Relaxed structures: I41/amd BaCu2O2(100) on R-3m LiCoO2(0001)

1 cell of BaCu2O2(100) on 8 of LiCoO2(0001), with [010] along [1-210]; the film is strained by −1.5% and −3.2% in the plane and +2.8% along its normal. The learned potential PET-MAD placed the film on the substrate, for up to three pairs of terminations. DFT then relaxed up to 6 Å on each side of the interface, with the rest of the substrate held and the rest of the film rigid, and the same atoms of each slab alone.

The interface (14 Ba, 32 Co, 28 Cu, 32 Li and 92 O atoms), relaxed in r2SCAN+rVV10:
198
Lattice="-5.6061 0 0 0 -9.7101 0 0 0 51.2" pbc="T T F"
Li -4.248 -8.926 6.691
Li -0.043 -6.499 6.691
Li -1.445 -4.071 6.691
Li -2.846 -1.644 6.691
O -5.594 -9.704 7.634
O -4.223 -7.295 7.572
O -1.389 -7.276 7.634
O -0.018 -4.867 7.572
O -2.791 -4.849 7.634
O -4.192 -2.421 7.634
O -1.419 -2.439 7.572
O -2.821 -0.012 7.572
Co -2.795 -8.088 8.589
Co -0.008 -8.097 8.638
Co -4.196 -5.661 8.589
Co -1.409 -5.669 8.638
Co -5.598 -3.233 8.589
Co -2.811 -3.242 8.638
Co -4.212 -0.814 8.638
Co -1.393 -0.806 8.589
O -4.19 -8.893 9.637
O -1.417 -8.91 9.621
O -5.591 -6.466 9.637
O -2.818 -6.482 9.621
O -4.22 -4.055 9.621
O -1.387 -4.038 9.637
O -2.788 -1.611 9.637
O -0.015 -1.627 9.621
Li -5.602 -9.709 10.935
Li -4.202 -7.285 10.927
Li -1.397 -7.281 10.935
Li -5.604 -4.857 10.927
Li -2.799 -4.854 10.935
Li -4.2 -2.426 10.935
Li -1.399 -2.43 10.927
Li -2.801 -0.002 10.927
O -2.803 -8.092 12.239
O 0 -8.092 12.239
O -4.205 -5.664 12.239
O -1.401 -5.664 12.239
O -2.803 -3.237 12.239
O 0 -3.237 12.239
O -4.205 -0.809 12.239
O -1.401 -0.809 12.239
Co -4.205 -8.901 13.26
Co -1.401 -8.901 13.26
Co -2.803 -6.473 13.26
Co 0 -6.473 13.26
Co -4.205 -4.046 13.26
Co -1.401 -4.046 13.26
Co -2.803 -1.618 13.26
Co 0 -1.618 13.26
O -4.205 -7.283 14.281
O -1.401 -7.283 14.281
O -2.803 -4.855 14.281
O 0 -4.855 14.281
O -4.205 -2.428 14.281
O -1.401 -2.428 14.281
O -2.803 0 14.281
O 0 0 14.281
Li -2.803 -8.092 15.57
Li 0 -8.092 15.57
Li -4.205 -5.664 15.57
Li -1.401 -5.664 15.57
Li -2.803 -3.237 15.57
Li 0 -3.237 15.57
Li -4.205 -0.809 15.57
Li -1.401 -0.809 15.57
O -4.205 -8.901 16.859
O -1.401 -8.901 16.859
O -2.803 -6.473 16.859
O 0 -6.473 16.859
O -4.205 -4.046 16.859
O -1.401 -4.046 16.859
O -2.803 -1.618 16.859
O 0 -1.618 16.859
Co -4.205 -7.283 17.88
Co -1.401 -7.283 17.88
Co -2.803 -4.855 17.88
Co 0 -4.855 17.88
Co -4.205 -2.428 17.88
Co -1.401 -2.428 17.88
Co -2.803 0 17.88
Co 0 0 17.88
O -2.803 -8.092 18.901
O 0 -8.092 18.901
O -4.205 -5.664 18.901
O -1.401 -5.664 18.901
O -2.803 -3.237 18.901
O 0 -3.237 18.901
O -4.205 -0.809 18.901
O -1.401 -0.809 18.901
Li -4.205 -8.898 20.187
Li -1.402 -8.898 20.18
Li -5.604 -6.469 20.209
Li -2.806 -6.469 20.209
Li -4.205 -4.049 20.203
Li -1.402 -4.048 20.202
Li -5.603 -1.629 20.183
Li -2.806 -1.629 20.183
O -5.605 -9.708 21.461
O -2.805 -9.708 21.461
O -4.205 -7.275 21.511
O -1.402 -7.281 21.511
O -2.801 -4.867 21.515
O -0.002 -4.867 21.515
O -4.205 -2.428 21.48
O -1.402 -2.439 21.459
Co -1.402 -0.817 22.445
Co -2.795 -8.105 22.509
Co -0.009 -8.105 22.509
Co -4.205 -5.655 22.546
Co -1.402 -5.672 22.546
Co -5.602 -3.233 22.506
Co -2.807 -3.233 22.506
Co -4.205 -0.803 22.488
O -1.402 -8.953 23.502
O -4.205 -8.917 23.498
O -4.205 -4.032 23.527
O -1.402 -4.011 23.472
O -5.603 -1.604 23.508
O -2.806 -1.604 23.509
O -2.8 -6.492 23.557
O -0.003 -6.492 23.557
Li -4.204 -7.299 24.44
Li -4.205 -2.517 24.616
Li -1.401 -0.893 24.673
Cu -1.4 -4.248 25.247
Li -4.202 -9.48 25.272
Ba -1.4 -7.558 25.802
O -4.203 -7.806 26.185
O -4.204 -2.634 26.62
O -1.401 -0.368 26.561
Ba -4.202 -5.152 26.668
Cu -2.762 -1.562 26.679
Cu -0.039 -1.561 26.679
O -1.399 -5.108 26.829
Cu -4.203 -8.591 27.823
Cu -1.399 -3.864 28.162
O -4.203 -9.586 29.349
O -4.201 -5.021 29.349
Ba -1.4 -0.015 29.381
Cu -2.796 -6.161 29.492
Cu 0 -6.162 29.492
O -1.399 -2.635 29.509
Ba -4.203 -2.492 29.576
O -1.398 -7.273 29.705
Cu -4.202 -8.556 30.861
Cu -1.399 -3.74 30.96
O -4.201 -7.555 32.389
Ba -1.398 -7.423 32.39
Ba -4.201 -5 32.39
O -1.397 -4.867 32.389
O -4.202 -2.499 32.389
Cu -5.6 -1.353 32.39
Cu -2.8 -1.359 32.39
O -1.399 -0.215 32.39
Cu -4.201 -8.639 33.852
Cu -1.398 -3.785 33.853
O -1.399 -7.354 35.315
Cu -5.603 -6.214 35.315
Cu -2.797 -6.208 35.315
O -4.202 -5.07 35.315
O -1.398 -2.7 35.315
Ba -4.202 -2.568 35.315
Ba -1.398 -0.145 35.315
O -4.2 -0.012 35.315
Cu -4.201 -8.64 36.778
Cu -1.398 -3.784 36.777
O -4.201 -7.555 38.24
Ba -1.398 -7.423 38.24
Ba -4.201 -5 38.24
O -1.397 -4.867 38.24
O -4.202 -2.499 38.24
Cu -5.6 -1.353 38.24
Cu -2.8 -1.359 38.24
O -1.399 -0.215 38.24
Cu -4.201 -8.639 39.702
Cu -1.398 -3.785 39.703
O -4.2 -9.61 41.233
O -1.401 -7.317 41.186
O -1.399 -2.751 41.172
Ba -4.201 -2.506 41.151
Ba -1.395 -0.112 41.158
Cu -2.796 -6.159 41.251
Cu -0.005 -6.161 41.251
O -4.204 -5.015 41.295
Cu -1.399 -4.142 42.405
Cu -4.2 -8.412 42.631
O -4.202 -2.33 43.866
O -1.399 -0.107 43.87
Cu -5.572 -1.18 44.034
Cu -2.836 -1.177 44.029
O -4.201 -7.314 44.05
Ba -1.396 -7.42 44.204
Ba -4.203 -4.851 44.198
O -1.403 -4.832 44.174
Cu -1.399 -2.997 44.524

The strained slab of I41/amd BaCu2O2(100) alone (14 Ba, 28 Cu and 28 O atoms), relaxed in r2SCAN+rVV10:
70
Lattice="-5.6061 0 0 0 -9.7101 0 0 0 32" pbc="T T F"
Cu -1.385 -3.011 6.85
Ba -1.386 -7.399 7.096
Ba -4.189 -4.837 7.139
O -1.386 -4.836 7.15
O -4.189 -7.303 7.182
Cu -5.569 -1.173 7.239
Cu -2.809 -1.174 7.239
O -4.19 -2.3 7.4
O -1.387 -0.102 7.356
Cu -4.191 -8.421 8.592
Cu -1.387 -4.164 8.942
O -4.192 -9.592 10.012
Cu -5.595 -6.167 10.044
Cu -2.787 -6.166 10.044
O -4.191 -5.018 9.974
O -1.388 -7.313 10.15
Ba -1.389 -0.123 10.12
O -1.389 -2.743 10.153
Ba -4.192 -2.495 10.156
Cu -4.194 -8.583 11.521
Cu -1.391 -3.775 11.63
O -4.196 -7.587 13.045
Ba -1.393 -7.454 13.046
Ba -4.196 -5.032 13.046
O -1.392 -4.899 13.045
O -4.197 -2.53 13.045
Cu -5.595 -1.384 13.046
Cu -2.795 -1.391 13.046
O -1.394 -0.247 13.046
Cu -4.196 -8.67 14.508
Cu -1.393 -3.816 14.509
O -1.394 -7.386 15.971
Cu -5.598 -6.246 15.971
Cu -2.792 -6.239 15.971
O -4.197 -5.101 15.971
O -1.393 -2.732 15.97
Ba -4.197 -2.599 15.971
Ba -1.393 -0.177 15.971
O -4.196 -0.044 15.97
Cu -4.196 -8.671 17.434
Cu -1.393 -3.815 17.433
O -4.196 -7.587 18.896
Ba -1.393 -7.454 18.896
Ba -4.196 -5.032 18.896
O -1.392 -4.899 18.896
O -4.197 -2.53 18.896
Cu -5.595 -1.384 18.896
Cu -2.795 -1.391 18.896
O -1.394 -0.247 18.896
Cu -4.196 -8.67 20.358
Cu -1.393 -3.816 20.359
O -1.396 -7.348 21.842
O -1.394 -2.783 21.828
Ba -4.196 -2.538 21.807
Ba -1.39 -0.144 21.814
O -4.195 -9.641 21.889
Cu -2.792 -6.19 21.907
Cu 0 -6.192 21.907
O -4.199 -5.047 21.951
Cu -1.394 -4.174 23.061
Cu -4.195 -8.443 23.287
O -4.197 -2.361 24.521
O -1.394 -0.139 24.526
O -4.196 -7.345 24.706
Cu -5.566 -1.211 24.69
Cu -2.831 -1.208 24.685
O -1.398 -4.864 24.83
Ba -1.391 -7.451 24.86
Ba -4.198 -4.882 24.854
Cu -1.394 -3.029 25.18
